Relaxed crystal structures

MnCo (Pm-3m), relaxed in r2SCAN:
{"group": "Pm-3m", "cell": {"a": 2.911}, "sites": [["Mn", "1a", 0, 0, 0], ["Co", "1b", 0.5, 0.5, 0.5]]}

FeAl (Pm-3m), no spin, relaxed in r2SCAN:
{"group": "Pm-3m", "cell": {"a": 2.843}, "sites": [["Fe", "1a", 0, 0, 0], ["Al", "1b", 0.5, 0.5, 0.5]]}

FeZn (P4/mmm), relaxed in r2SCAN:
{"group": "P4/mmm", "cell": {"a": 2.538, "c": 3.881}, "sites": [["Fe", "1a", 0, 0, 0], ["Zn", "1d", 0.5, 0.5, 0.5]]}
